Relaxed surfaces of BaTi2Bi2 (I4/mmm)

Miller indices refer to the conventional cell with roughly a = 4.5 Å, c = 14.6 Å. A slab's termination, or an adsorbate's site, needn't be the most stable one. Unless it was free, the lattice is the bulk crystal's, which may come from another functional.

A (001) slab (4 Ba, 8 Bi and 8 Ti atoms, net moment 1.8 μB), relaxed in r2SCAN:
20
Lattice="6.2342 0 0 0 6.2342 0 0 0 31.2122" pbc="T T F"
Ba 3.117 0 8.489
Bi 0 0 9.831
Bi 3.117 3.117 9.831
Ti 1.574 1.543 11.74
Ti 4.66 1.543 11.74
Ti 1.574 4.691 11.74
Ti 4.66 4.691 11.74
Bi 0 3.117 13.587
Bi 3.117 0 13.694
Ba 0 0 15.598
Ba 3.117 3.117 15.598
Bi 0 3.117 17.392
Bi 3.117 0 17.822
Ti 1.423 1.694 19.471
Ti 4.811 1.694 19.471
Ti 1.423 4.541 19.471
Ti 4.811 4.541 19.471
Bi 0 0 21.358
Bi 3.117 3.117 21.358
Ba 0 3.117 22.734

A (103) slab (8 Ba, 16 Bi and 16 Ti atoms), relaxed in r2SCAN:
40
Lattice="4.4082 0 0 0 20.3083 0 0 0 27.5091" pbc="T T F"
Bi 2.204 5.59 8.199
Bi 0 15.745 8.199
Ti 2.204 8.321 8.561
Ti 0 18.476 8.561
Ba 0 2.919 8.911
Bi 0 10.015 8.917
Ba 2.204 13.073 8.911
Bi 2.204 20.169 8.917
Ti 0 7.098 9.693
Ti 2.204 17.252 9.693
Ti 2.204 5.896 11.132
Ti 0 16.05 11.132
Bi 2.204 2.951 11.694
Bi 0 13.105 11.694
Ba 2.204 10.05 11.992
Ba 0 20.205 11.992
Bi 0 7.192 12.566
Bi 2.204 17.346 12.566
Ti 0 4.358 12.924
Ti 2.204 14.512 12.924
Ti 2.204 2.926 14.585
Ti 0 13.08 14.585
Bi 2.204 0.092 14.943
Bi 0 10.246 14.943
Ba 2.204 7.387 15.517
Ba 0 17.541 15.517
Bi 0 4.332 15.815
Bi 2.204 14.487 15.815
Ti 0 1.388 16.377
Ti 2.204 11.542 16.377
Ti 2.204 0.186 17.816
Ti 0 10.34 17.816
Ba 2.204 4.364 18.598
Bi 0 7.422 18.592
Ba 0 14.518 18.598
Bi 2.204 17.577 18.592
Ti 2.204 9.116 18.948
Ti 0 19.27 18.948
Bi 0 1.693 19.31
Bi 2.204 11.847 19.31
